Relaxed structures from a DFT study of the reaction O-H* + O-Hf(C5H5)(NMe2)2* → (O)2Hf(C5H5)(NMe2)* + HNMe2 (later ligand exchange; following O-H* + HfCp(NMe2)3 → O-Hf(C5H5)(NMe2)2* + HNMe2; the grafted Hf is bonded to one O and one OH of the surface) on amorphous HfO2 with 6.7 OH per nm²

They can include metastable forms and reference structures, such as a clean host or a free molecule. Learned potentials proposed many of the starting structures, and made any amorphous part.

A slab (C9H30Hf29N2O63), relaxed in r2SCAN+rVV10 with the first 49 atoms held:
133
Lattice="11.0452 0 0 -0.3012 10.8186 0 0 0 30" pbc="T T F"
H 3.936 6.808 6
O 4.147 7.473 6.655
H 0.503 1.544 7.021
H 2.618 3.776 7.005
O 1.034 0.885 7.479
O 1.971 3.436 7.627
H 6.892 8.544 7.691
O 1.544 9.102 7.87
O 9.528 8.735 8.066
Hf 3.057 7.979 8.209
H 4.377 10.627 8.22
O 2.018 6.307 8.3
O 4.565 9.685 8.312
O 6.901 8.257 8.61
Hf -0.088 9.996 8.559
O 10.165 4.413 8.75
Hf 2.333 1.742 8.914
O 4.261 1.958 8.916
Hf 1.026 4.792 8.981
H 6.879 6.044 8.958
O 9.872 0.572 9.287
O 6.962 5.309 9.578
O 7.571 2.533 9.751
Hf 8.725 8.243 9.782
O 1.72 0.124 9.932
Hf 5.617 9.168 10.042
O 1.548 3.061 10.13
Hf 8.717 4.309 10.109
O 3.958 7.954 10.117
Hf 5.618 2.347 10.356
O 9.403 6.454 10.389
O 10.53 9.066 10.431
O 5.564 0.263 10.567
Hf 8.797 1.012 10.78
O 7.66 9.826 10.836
O 0.983 5.385 10.872
O 5.046 4.194 10.951
O 6.887 7.56 10.973
O 9.74 2.813 11.216
Hf 6.206 5.764 11.69
O 1.466 8.172 11.661
Hf 0.733 10.249 11.7
Hf -0.152 6.857 11.828
Hf 0.517 3.438 11.92
O 7.726 4.499 11.956
O 4.279 2.079 12.061
O 6.846 1.814 12.203
Hf 3.387 7.977 12.179
O 5.192 9.052 12.168
O 9.963 0.169 12.26
O 0.986 1.484 12.346
O 4.17 6.117 12.335
O 2.79 10.187 12.547
Hf 5.157 0.3 12.632
O 10.292 5.039 12.605
Hf 7.383 8.698 12.746
Hf 4.026 3.985 12.794
O 9.414 8.096 12.799
O 2.077 3.909 13.156
O 6.731 6.897 13.467
O 6.702 10.465 13.483
Hf 7.48 3.136 13.592
O 5.792 4.277 13.594
O 0.448 9.91 13.727
O 0.403 6.85 13.927
Hf 10.795 1.067 13.986
O 3.025 8.128 14.243
O 8.873 1.741 14.253
O -0.048 3.169 14.252
O 4.454 0.108 14.529
Hf 10.221 5.142 14.591
O 8.285 4.704 14.8
Hf 10.15 8.606 14.755
O 7.937 8.771 14.846
Hf 2.251 10.103 14.76
H 5.781 4.885 14.917
O 3.163 5.218 15.025
Hf 7.914 0.143 15.14
O 1.577 1.221 15.079
O 6.572 1.875 15.063
O 3.914 2.835 15.098
Hf 1.897 3.31 15.174
Hf 7.419 6.693 15.38
Hf 1.933 6.845 15.357
O 9.631 10.531 15.393
O 9.462 6.838 15.593
O 5.858 5.331 15.834
O 0.7 5.089 15.944
O 0.996 8.651 15.858
Hf 4.923 1.366 16.036
H 9.639 2.848 16.246
O 3.118 10.725 16.706
O 6.236 10.747 16.698
Hf 4.165 4.718 16.827
O 6.737 7.577 17.028
H 6.128 9.841 17.035
O 2.978 6.52 17.142
O 2.367 3.665 17.171
C 9.845 3.04 17.289
O 5.059 2.837 17.525
H 2.528 10.799 17.461
H 6.203 7.049 17.643
H 8.508 4.757 17.726
H 0.271 1.451 17.807
H 3.085 7.065 17.924
C 10.711 2.291 18.121
C 9.247 4.05 18.071
H 10.13 8.182 18.063
Hf 0.755 4.61 18.162
H 9.296 6.643 18.182
H 5.646 2.997 18.269
O 5.035 5.45 18.49
C 10.065 7.25 18.646
H 1.477 8.342 18.603
N 0.307 6.574 18.697
H 3.247 2.874 19.155
H 4.548 5.613 19.302
C 1.254 7.505 19.285
C 10.626 2.827 19.429
C 9.727 3.921 19.397
H 2.18 7.001 19.574
H 9.726 7.53 19.656
N 2.002 4.431 19.835
C 2.92 3.336 20.083
H 9.46 4.55 20.233
H 0.843 7.951 20.204
H 0.111 2.468 20.297
H 3.812 3.669 20.638
H 2.451 2.554 20.708
H 0.79 5.704 21.006
C 1.536 4.919 21.122
H 1.082 4.11 21.72
H 2.367 5.318 21.725

A slab (C9H30Hf29N2O63), relaxed in r2SCAN+rVV10 with the first 49 atoms held:
133
Lattice="11.0452 0 0 -0.3012 10.8186 0 0 0 30" pbc="T T F"
H 3.936 6.808 6
O 4.146 7.474 6.655
H 0.503 1.544 7.021
H 2.618 3.776 7.006
O 1.034 0.885 7.479
O 1.971 3.436 7.627
H 6.892 8.544 7.691
O 1.544 9.102 7.87
O 9.528 8.735 8.066
Hf 3.057 7.979 8.209
H 4.377 10.627 8.22
O 2.018 6.307 8.3
O 4.565 9.685 8.312
O 6.901 8.256 8.61
Hf -0.088 9.996 8.558
O 10.165 4.413 8.75
Hf 2.333 1.742 8.914
O 4.261 1.958 8.916
Hf 1.026 4.792 8.981
H 6.879 6.044 8.958
O 9.872 0.572 9.287
O 6.962 5.309 9.578
O 7.57 2.533 9.751
Hf 8.725 8.243 9.782
O 1.72 0.124 9.932
Hf 5.617 9.168 10.042
O 1.548 3.061 10.13
Hf 8.717 4.309 10.109
O 3.958 7.954 10.117
Hf 5.618 2.347 10.356
O 9.403 6.454 10.39
O 10.53 9.066 10.431
O 5.564 0.263 10.567
Hf 8.797 1.012 10.78
O 7.66 9.826 10.836
O 0.983 5.385 10.872
O 5.046 4.194 10.951
O 6.887 7.56 10.973
O 9.74 2.813 11.216
Hf 6.206 5.764 11.69
O 1.466 8.172 11.661
Hf 0.732 10.249 11.7
Hf -0.152 6.857 11.828
Hf 0.517 3.438 11.92
O 7.726 4.499 11.956
O 4.279 2.08 12.061
O 6.846 1.814 12.203
Hf 3.387 7.977 12.179
O 5.192 9.052 12.168
O 9.959 0.159 12.262
O 0.981 1.476 12.34
O 4.175 6.114 12.333
O 2.798 10.179 12.55
Hf 5.148 0.3 12.643
O 10.299 5.041 12.599
Hf 7.388 8.699 12.741
Hf 4.032 3.995 12.789
O 9.415 8.092 12.799
O 2.084 3.882 13.147
O 6.744 6.89 13.465
O 6.695 10.459 13.485
Hf 7.487 3.129 13.596
O 5.791 4.27 13.614
O 0.46 9.904 13.733
O 0.407 6.868 13.918
Hf 10.787 1.058 13.988
O -0.074 3.152 14.22
O 3.03 8.115 14.244
O 8.864 1.73 14.256
O 4.436 0.167 14.533
Hf 10.238 5.154 14.585
O 8.289 4.711 14.798
Hf 10.173 8.6 14.757
O 7.946 8.763 14.838
Hf 2.271 10.099 14.758
H 5.822 4.915 14.903
O 3.211 5.201 14.984
Hf 7.911 0.137 15.135
O 1.564 1.222 15.073
O 6.577 1.879 15.092
Hf 1.852 3.307 15.135
O 3.897 2.863 15.19
Hf 7.449 6.708 15.368
Hf 1.944 6.801 15.364
O 9.629 10.52 15.393
O 9.482 6.841 15.622
O 0.765 5.045 15.817
O 5.892 5.353 15.837
O 1.01 8.609 15.869
Hf 4.948 1.37 16.123
Hf 4.208 4.592 16.709
O 3.113 10.718 16.71
O 6.242 10.704 16.696
H 7.923 3.349 16.786
O 6.723 7.641 17
H 6.143 9.783 16.998
O 2.367 3.557 17.216
O 3.04 6.434 17.162
H 2.784 0 17.43
O 5.09 2.862 17.504
H 1.691 4.132 17.594
H 6.157 7.115 17.575
C 8.1 3.346 17.851
H 3.06 6.969 17.957
H 8.205 1.18 18.358
H 8.048 5.523 18.356
O 5.039 5.123 18.58
C 8.247 2.211 18.678
C 8.152 4.496 18.679
H 3.711 0.503 19.33
H 4.639 5.65 19.273
Hf 6.062 3.278 19.352
H 5.512 10.158 19.607
H 3.592 2.23 19.697
C 4.078 1.295 20.003
N 5.525 1.4 19.952
C 8.393 2.657 20.017
C 8.345 4.07 20.014
H 7.219 0.199 20.248
C 6.133 0.14 20.295
H 6.02 6.128 20.611
H 8.506 2.033 20.89
H 8.412 4.707 20.882
H 3.715 1.057 21.014
N 5.459 4.158 21.158
H 5.554 10.635 21.31
C 5.652 5.56 21.471
H 4.729 6.045 21.833
H 5.109 2.374 22.211
H 6.399 5.696 22.271
C 5.213 3.442 22.394
H 4.299 3.799 22.894
H 6.038 3.58 23.115

A slab (C9H30Hf29N2O63), relaxed in r2SCAN+rVV10 with the first 49 atoms held:
133
Lattice="11.0452 0 0 -0.3012 10.8186 0 0 0 30" pbc="T T F"
H 3.936 6.808 6
O 4.147 7.473 6.655
H 0.503 1.544 7.021
H 2.618 3.776 7.005
O 1.034 0.885 7.479
O 1.971 3.436 7.627
H 6.892 8.544 7.691
O 1.544 9.102 7.87
O 9.528 8.735 8.066
Hf 3.057 7.979 8.209
H 4.377 10.627 8.22
O 2.018 6.307 8.3
O 4.565 9.685 8.312
O 6.901 8.257 8.61
Hf -0.088 9.996 8.559
O 10.165 4.413 8.75
Hf 2.333 1.742 8.914
O 4.261 1.958 8.916
Hf 1.026 4.792 8.981
H 6.879 6.044 8.958
O 9.872 0.572 9.287
O 6.962 5.309 9.578
O 7.571 2.533 9.751
Hf 8.725 8.243 9.782
O 1.72 0.124 9.932
Hf 5.617 9.168 10.042
O 1.548 3.061 10.13
Hf 8.717 4.309 10.109
O 3.958 7.954 10.117
Hf 5.618 2.347 10.356
O 9.403 6.454 10.389
O 10.53 9.066 10.431
O 5.564 0.263 10.567
Hf 8.797 1.012 10.78
O 7.66 9.826 10.836
O 0.983 5.385 10.872
O 5.046 4.194 10.951
O 6.887 7.56 10.973
O 9.74 2.813 11.216
Hf 6.206 5.764 11.69
O 1.466 8.172 11.661
Hf 0.733 10.249 11.7
Hf -0.152 6.857 11.828
Hf 0.517 3.438 11.92
O 7.726 4.499 11.956
O 4.279 2.079 12.061
O 6.846 1.814 12.203
Hf 3.387 7.977 12.179
O 5.192 9.052 12.168
O 9.971 0.171 12.256
O 0.993 1.482 12.339
O 4.175 6.117 12.331
Hf 5.17 0.302 12.631
O 10.28 5.035 12.577
O 2.795 10.179 12.555
Hf 4.026 3.998 12.767
O 9.4 8.115 12.788
Hf 7.372 8.654 12.773
O 2.084 3.895 13.152
O 6.769 6.852 13.503
O 6.703 10.445 13.489
Hf 7.482 3.145 13.606
O 5.773 4.249 13.6
O 0.453 9.914 13.724
O 0.41 6.864 13.878
Hf 10.787 1.068 13.979
O 8.858 1.735 14.249
O -0.072 3.152 14.206
O 3.036 8.118 14.254
O 4.445 0.133 14.53
Hf 10.204 5.148 14.555
Hf 10.152 8.616 14.728
Hf 2.251 10.091 14.747
O 8.272 4.694 14.824
H 5.789 4.889 14.9
O 7.922 8.755 14.907
O 3.194 5.21 15.011
Hf 7.906 0.148 15.132
O 1.567 1.227 15.07
O 6.564 1.883 15.091
Hf 1.852 3.328 15.141
O 3.89 2.855 15.237
Hf 1.906 6.8 15.34
O 9.62 10.531 15.385
Hf 7.426 6.7 15.52
O 9.485 6.851 15.509
O 0.73 5.049 15.799
O 5.858 5.306 15.832
O 0.977 8.616 15.845
Hf 4.919 1.347 16.064
H 5.169 7.789 16.495
O 3.106 10.686 16.704
O 6.225 10.705 16.688
Hf 4.166 4.676 16.793
O 6.079 7.794 16.821
H 6.077 9.755 16.881
O 2.938 6.496 17.141
O 2.328 3.592 17.228
H 9.781 5.261 17.428
H 2.478 10.813 17.421
O 4.976 2.788 17.598
H 1.642 4.167 17.587
H 8.294 4.305 17.606
N 8.023 6.39 17.755
H 9.818 7.543 17.805
C 8.827 5.186 17.969
H 3.045 6.93 17.99
H 8.332 8.488 17.974
C 8.811 7.538 18.24
H 4.09 9.152 18.308
H 5.274 2.854 18.508
O 4.933 5.456 18.452
H 9.061 5.047 19.03
Hf 6.198 6.775 18.999
H 6.536 9.986 19.001
H 6.766 3.876 19.194
C 4.636 8.839 19.188
H 8.938 7.508 19.336
C 5.935 9.275 19.547
C 6.975 4.104 20.238
H 3.243 7.419 20.205
C 4.19 7.941 20.184
H 7.933 3.622 20.487
N 7.014 5.538 20.46
C 6.291 8.636 20.753
H 6.202 3.624 20.863
C 5.214 7.803 21.142
H 7.216 8.782 21.289
C 7.538 5.773 21.787
H 8.551 5.355 21.896
H 7.599 6.833 22.021
H 5.182 7.167 22.013
H 6.918 5.292 22.562

A slab (C9H30Hf29N2O63), relaxed in r2SCAN+rVV10 with the first 49 atoms held:
133
Lattice="11.0452 0 0 -0.3012 10.8186 0 0 0 30" pbc="T T F"
H 3.936 6.808 6
O 4.147 7.473 6.655
H 0.503 1.544 7.021
H 2.618 3.776 7.005
O 1.034 0.885 7.479
O 1.971 3.436 7.627
H 6.892 8.544 7.691
O 1.544 9.102 7.87
O 9.528 8.735 8.066
Hf 3.057 7.979 8.209
H 4.377 10.627 8.22
O 2.018 6.307 8.3
O 4.565 9.685 8.312
O 6.901 8.257 8.61
Hf -0.088 9.996 8.559
O 10.165 4.413 8.75
Hf 2.333 1.742 8.914
O 4.261 1.958 8.916
Hf 1.026 4.792 8.981
H 6.879 6.044 8.958
O 9.872 0.572 9.287
O 6.962 5.309 9.578
O 7.571 2.533 9.751
Hf 8.725 8.243 9.782
O 1.72 0.124 9.932
Hf 5.617 9.168 10.042
O 1.548 3.061 10.13
Hf 8.717 4.309 10.109
O 3.958 7.954 10.117
Hf 5.618 2.347 10.356
O 9.403 6.454 10.389
O 10.53 9.066 10.431
O 5.564 0.263 10.567
Hf 8.797 1.012 10.78
O 7.66 9.826 10.836
O 0.983 5.385 10.872
O 5.046 4.194 10.951
O 6.887 7.56 10.973
O 9.74 2.813 11.216
Hf 6.206 5.764 11.69
O 1.466 8.172 11.661
Hf 0.733 10.249 11.7
Hf -0.152 6.857 11.828
Hf 0.517 3.438 11.92
O 7.726 4.499 11.956
O 4.279 2.079 12.061
O 6.846 1.814 12.203
Hf 3.387 7.977 12.179
O 5.192 9.052 12.168
O 9.972 0.171 12.255
O 0.993 1.483 12.339
O 4.175 6.117 12.331
Hf 5.173 0.303 12.632
O 10.282 5.036 12.578
O 2.796 10.179 12.556
Hf 4.025 3.998 12.765
O 9.401 8.115 12.789
Hf 7.372 8.652 12.773
O 2.084 3.894 13.155
O 6.77 6.851 13.503
O 6.705 10.444 13.488
Hf 7.483 3.146 13.605
O 5.77 4.248 13.602
O 0.454 9.914 13.725
O 0.407 6.866 13.882
Hf 10.788 1.069 13.979
O 8.86 1.736 14.247
O -0.072 3.154 14.208
O 3.034 8.118 14.254
O 4.446 0.14 14.528
Hf 10.204 5.149 14.558
Hf 10.153 8.616 14.729
Hf 2.253 10.095 14.746
O 8.27 4.697 14.817
H 5.784 4.9 14.894
O 7.924 8.755 14.906
O 3.19 5.211 15.014
Hf 7.909 0.149 15.13
O 1.567 1.228 15.071
O 6.563 1.88 15.082
Hf 1.849 3.331 15.145
O 3.885 2.857 15.248
Hf 1.903 6.804 15.343
O 9.622 10.531 15.385
Hf 7.428 6.702 15.524
O 9.486 6.851 15.52
O 0.728 5.049 15.806
O 5.85 5.322 15.824
O 0.976 8.619 15.847
Hf 4.923 1.353 16.066
H 5.196 7.82 16.514
O 3.115 10.69 16.705
O 6.233 10.72 16.691
Hf 4.166 4.685 16.79
O 6.107 7.797 16.838
H 6.095 9.774 16.908
O 2.935 6.505 17.142
O 2.343 3.586 17.232
H 9.56 4.903 17.383
H 2.492 10.804 17.429
O 5.046 2.828 17.573
H 1.659 4.145 17.618
H 7.944 4.194 17.592
N 8.002 6.292 17.751
H 9.93 7.203 17.833
C 8.617 4.979 17.946
H 3.041 6.937 17.992
H 8.575 8.325 18.012
C 8.928 7.317 18.264
H 5.572 2.932 18.371
H 4.187 9.224 18.372
O 4.917 5.491 18.457
H 8.848 4.796 19.001
Hf 6.212 6.761 19.006
H 6.686 9.989 18.966
C 4.758 8.907 19.235
H 9.042 7.258 19.359
C 6.082 9.302 19.538
H 5.641 3.878 19.999
H 7.355 3.378 20.16
H 3.36 7.541 20.316
C 4.322 8.029 20.255
C 6.57 4.057 20.542
N 6.935 5.455 20.456
C 6.46 8.669 20.742
C 5.375 7.877 21.183
H 7.404 8.798 21.249
H 8.833 5.16 21.36
C 7.909 5.75 21.483
H 8.201 6.8 21.476
H 6.392 3.763 21.588
H 5.361 7.25 22.06
H 7.522 5.516 22.489

A slab (C7H23Hf29NO63), relaxed in r2SCAN+rVV10 with the first 49 atoms held:
123
Lattice="11.0452 0 0 -0.3012 10.8186 0 0 0 30" pbc="T T F"
H 3.936 6.808 6
O 4.147 7.473 6.655
H 0.503 1.544 7.021
H 2.618 3.776 7.005
O 1.034 0.885 7.479
O 1.971 3.436 7.627
H 6.892 8.544 7.691
O 1.544 9.102 7.87
O 9.528 8.735 8.066
Hf 3.057 7.979 8.209
H 4.377 10.627 8.22
O 2.018 6.307 8.3
O 4.565 9.685 8.312
O 6.901 8.257 8.61
Hf -0.088 9.996 8.559
O 10.165 4.413 8.75
Hf 2.333 1.742 8.914
O 4.261 1.958 8.916
Hf 1.026 4.792 8.981
H 6.879 6.044 8.958
O 9.872 0.572 9.287
O 6.962 5.309 9.578
O 7.571 2.533 9.751
Hf 8.725 8.243 9.782
O 1.72 0.124 9.932
Hf 5.617 9.168 10.042
O 1.548 3.061 10.13
Hf 8.717 4.309 10.109
O 3.958 7.954 10.117
Hf 5.618 2.347 10.356
O 9.403 6.454 10.389
O 10.53 9.066 10.431
O 5.564 0.263 10.567
Hf 8.797 1.012 10.78
O 7.66 9.826 10.836
O 0.983 5.385 10.872
O 5.046 4.194 10.951
O 6.887 7.56 10.973
O 9.74 2.813 11.216
Hf 6.206 5.764 11.69
O 1.466 8.172 11.661
Hf 0.733 10.249 11.7
Hf -0.152 6.857 11.828
Hf 0.517 3.438 11.92
O 7.726 4.499 11.956
O 4.279 2.079 12.061
O 6.846 1.814 12.203
Hf 3.387 7.977 12.179
O 5.192 9.052 12.168
O 9.951 0.159 12.267
O 0.97 1.47 12.335
O 4.169 6.114 12.324
Hf 5.169 0.305 12.632
O 10.302 5.035 12.604
O 2.791 10.171 12.559
Hf 4.019 4.015 12.773
O 9.408 8.089 12.795
Hf 7.391 8.676 12.753
O 2.086 3.804 13.128
O 6.732 6.88 13.473
O 6.712 10.449 13.481
Hf 7.494 3.146 13.604
O 5.777 4.25 13.606
O 0.454 9.899 13.725
O 0.409 6.876 13.913
Hf 10.792 1.059 13.986
O 8.873 1.743 14.251
O -0.071 3.163 14.256
O 3.105 8.099 14.267
O 4.467 0.082 14.533
Hf 10.246 5.187 14.591
Hf 10.184 8.579 14.747
O 8.279 4.746 14.79
Hf 2.249 10.078 14.754
H 5.79 4.911 14.87
O 3.196 5.095 14.903
O 7.962 8.754 14.871
Hf 7.931 0.144 15.119
O 1.58 1.21 15.058
O 6.576 1.878 15.075
Hf 1.848 3.314 15.133
O 3.897 2.8 15.284
Hf 7.402 6.712 15.433
Hf 2.045 6.775 15.427
O 9.642 10.521 15.389
H 4.915 8.108 15.505
O 9.464 6.845 15.617
O 0.78 5.084 15.84
O 5.872 5.303 15.823
O 1.034 8.597 15.847
Hf 4.953 1.288 16.07
O 5.625 8.03 16.165
H 5.967 9.71 16.623
Hf 4.189 4.529 16.726
O 3.104 10.68 16.698
O 6.235 10.663 16.654
O 3.353 6.575 16.982
O 2.327 3.58 17.231
H 2.488 10.798 17.426
O 5.039 2.688 17.611
H 1.65 4.153 17.607
N 7.348 6.906 17.721
H 9.193 7.972 17.747
H 7.742 8.993 17.841
H 7.461 4.799 17.877
H 9.026 5.642 18.029
Hf 5.069 7.129 18.042
C 8.177 8.043 18.156
C 7.956 5.684 18.277
H 5.448 2.923 18.448
O 5.033 5.242 18.404
H 4.707 10.246 18.67
H 2.494 8.718 18.802
H 8.275 8.061 19.248
C 4.597 9.332 19.228
C 3.429 8.538 19.313
H 7.865 5.654 19.371
C 5.609 8.697 19.985
C 3.718 7.422 20.133
H 6.611 9.067 20.127
H 3.048 6.605 20.352
C 5.066 7.516 20.544
H 5.594 6.796 21.15

A slab (C7H23Hf29NO63), relaxed in r2SCAN+rVV10 with the first 49 atoms held:
123
Lattice="11.0452 0 0 -0.3012 10.8186 0 0 0 30" pbc="T T F"
H 3.936 6.808 6
O 4.147 7.473 6.655
H 0.503 1.544 7.021
H 2.618 3.776 7.005
O 1.034 0.885 7.479
O 1.971 3.436 7.627
H 6.892 8.544 7.691
O 1.544 9.102 7.87
O 9.528 8.735 8.066
Hf 3.057 7.979 8.209
H 4.377 10.627 8.22
O 2.018 6.307 8.3
O 4.565 9.685 8.312
O 6.901 8.257 8.61
Hf -0.088 9.996 8.559
O 10.165 4.413 8.75
Hf 2.333 1.742 8.914
O 4.261 1.958 8.916
Hf 1.026 4.792 8.981
H 6.879 6.044 8.958
O 9.872 0.572 9.287
O 6.962 5.309 9.578
O 7.571 2.533 9.751
Hf 8.725 8.243 9.782
O 1.72 0.124 9.932
Hf 5.617 9.168 10.042
O 1.548 3.061 10.13
Hf 8.717 4.309 10.109
O 3.958 7.954 10.117
Hf 5.618 2.347 10.356
O 9.403 6.454 10.389
O 10.53 9.066 10.431
O 5.564 0.263 10.567
Hf 8.797 1.012 10.78
O 7.66 9.826 10.836
O 0.983 5.385 10.872
O 5.046 4.194 10.951
O 6.887 7.56 10.973
O 9.74 2.813 11.216
Hf 6.206 5.764 11.69
O 1.466 8.172 11.661
Hf 0.733 10.249 11.7
Hf -0.152 6.857 11.828
Hf 0.517 3.438 11.92
O 7.726 4.499 11.956
O 4.279 2.079 12.061
O 6.846 1.814 12.203
Hf 3.387 7.977 12.179
O 5.192 9.052 12.168
O 9.95 0.159 12.266
O 0.97 1.471 12.335
O 4.169 6.114 12.324
Hf 5.171 0.305 12.634
O 10.301 5.036 12.602
O 2.791 10.174 12.561
Hf 4.02 4.013 12.773
O 9.408 8.089 12.794
Hf 7.391 8.675 12.753
O 2.086 3.81 13.128
O 6.732 6.879 13.471
O 6.716 10.449 13.479
Hf 7.493 3.146 13.603
O 5.777 4.252 13.606
O 0.452 9.902 13.724
O 0.412 6.876 13.913
Hf 10.787 1.06 13.984
O 8.869 1.743 14.256
O -0.073 3.165 14.251
O 3.104 8.098 14.27
O 4.478 0.055 14.541
Hf 10.249 5.189 14.589
Hf 10.185 8.579 14.746
Hf 2.247 10.075 14.749
O 8.281 4.748 14.788
H 5.787 4.913 14.871
O 3.196 5.1 14.908
O 7.962 8.751 14.87
Hf 7.926 0.143 15.121
O 1.57 1.216 15.053
O 6.57 1.875 15.068
Hf 1.845 3.315 15.129
O 3.896 2.798 15.271
Hf 7.409 6.707 15.429
Hf 2.051 6.777 15.44
O 9.638 10.521 15.388
H 4.928 8.095 15.52
O 9.468 6.845 15.616
O 0.782 5.084 15.843
O 5.872 5.302 15.826
O 1.034 8.6 15.842
Hf 4.949 1.288 16.067
O 5.641 8.024 16.179
H 5.967 9.708 16.637
Hf 4.188 4.524 16.724
O 6.227 10.662 16.662
O 3.041 10.75 16.694
O 3.362 6.579 16.997
O 2.328 3.567 17.228
H 2.651 0.181 17.316
O 5.039 2.685 17.604
H 1.651 4.136 17.611
N 7.376 6.872 17.714
H 7.83 8.947 17.721
H 9.244 7.882 17.81
H 7.468 4.769 17.891
H 9.043 5.597 18.015
Hf 5.106 7.101 18.052
C 8.205 8.012 18.139
C 7.977 5.652 18.276
H 5.443 2.923 18.441
O 5.041 5.215 18.406
H 3.764 9.888 18.587
H 8.22 8.114 19.231
C 4.198 9.137 19.227
H 6.322 9.764 19.339
H 7.9 5.634 19.371
H 2.484 7.766 19.61
C 5.553 9.057 19.608
C 3.524 8.01 19.763
C 5.72 7.877 20.377
C 4.463 7.244 20.488
H 6.644 7.522 20.808
H 4.273 6.3 20.974

A slab (C7H23Hf29NO63), relaxed in r2SCAN+rVV10 with the first 49 atoms held:
123
Lattice="11.0452 0 0 -0.3012 10.8186 0 0 0 30" pbc="T T F"
H 3.936 6.808 6
O 4.147 7.473 6.655
H 0.503 1.544 7.021
H 2.618 3.776 7.005
O 1.034 0.885 7.479
O 1.971 3.436 7.627
H 6.892 8.544 7.691
O 1.544 9.102 7.87
O 9.528 8.735 8.066
Hf 3.057 7.979 8.209
H 4.377 10.627 8.22
O 2.018 6.307 8.3
O 4.565 9.685 8.312
O 6.901 8.257 8.61
Hf -0.088 9.996 8.559
O 10.165 4.413 8.75
Hf 2.333 1.742 8.914
O 4.261 1.958 8.916
Hf 1.026 4.792 8.981
H 6.879 6.044 8.958
O 9.872 0.572 9.287
O 6.962 5.309 9.578
O 7.571 2.533 9.751
Hf 8.725 8.243 9.782
O 1.72 0.124 9.932
Hf 5.617 9.168 10.042
O 1.548 3.061 10.13
Hf 8.717 4.309 10.109
O 3.958 7.954 10.117
Hf 5.618 2.347 10.356
O 9.403 6.454 10.389
O 10.53 9.066 10.431
O 5.564 0.263 10.567
Hf 8.797 1.012 10.78
O 7.66 9.826 10.836
O 0.983 5.385 10.872
O 5.046 4.194 10.951
O 6.887 7.56 10.973
O 9.74 2.813 11.216
Hf 6.206 5.764 11.69
O 1.466 8.172 11.661
Hf 0.733 10.249 11.7
Hf -0.152 6.857 11.828
Hf 0.517 3.438 11.92
O 7.726 4.499 11.956
O 4.279 2.079 12.061
O 6.846 1.814 12.203
Hf 3.387 7.977 12.179
O 5.192 9.052 12.168
O 9.95 0.179 12.263
O 0.981 1.493 12.348
O 4.173 6.111 12.339
O 2.768 10.189 12.546
Hf 5.187 0.305 12.631
O 10.299 5.035 12.611
Hf 7.39 8.672 12.749
Hf 4.044 3.979 12.777
O 9.405 8.088 12.775
O 2.093 3.934 13.197
O 6.734 6.878 13.462
O 6.725 10.454 13.463
Hf 7.43 3.173 13.625
O 5.734 4.245 13.694
O 0.417 9.898 13.705
O 0.408 6.868 13.918
Hf 10.762 1.071 13.985
O 3.009 8.083 14.215
O 8.844 1.765 14.275
O -0.067 3.153 14.258
O 4.177 10.734 14.527
Hf 10.233 5.16 14.6
Hf 10.143 8.589 14.737
Hf 2.199 10.055 14.722
O 8.259 4.729 14.828
O 7.968 8.762 14.85
O 6.51 1.84 15.034
Hf 7.921 0.144 15.116
O 1.544 1.19 15.066
O 3.893 2.691 15.122
Hf 1.843 3.285 15.169
O 3.238 5.201 15.201
Hf 7.393 6.683 15.418
Hf 1.951 6.799 15.399
O 9.628 10.535 15.387
H 4.946 8.167 15.534
O 9.469 6.835 15.581
O 0.966 8.628 15.835
O 0.773 5.054 15.852
Hf 4.928 1.15 16.021
O 5.686 8.138 16.162
O 5.919 5.598 16.287
Hf 4.468 4.298 16.516
H 5.983 9.641 16.561
O 6.214 10.624 16.629
O 2.999 10.669 16.706
O 3.184 7.394 17.008
O 2.491 3.357 17.168
H 2.593 0.188 17.269
H 2.911 8.285 17.265
O 5.234 2.533 17.556
N 7.531 6.983 17.707
H 7.988 9.044 17.667
H 2.031 3.933 17.786
H 9.398 7.972 17.756
H 9.173 5.65 17.943
Hf 5.226 6.96 17.923
H 7.574 4.879 17.982
C 8.365 8.116 18.1
O 4.332 5.225 18.238
C 8.133 5.77 18.28
H 5.076 2.637 18.496
H 3.792 9.722 18.734
H 8.41 8.248 19.189
H 6.414 9.657 19.165
C 4.318 8.95 19.277
H 8.154 5.81 19.379
C 5.707 8.914 19.497
H 2.709 7.499 19.809
C 3.747 7.79 19.856
C 6 7.72 20.204
C 4.784 7.041 20.439
H 6.975 7.397 20.533
H 4.675 6.079 20.914
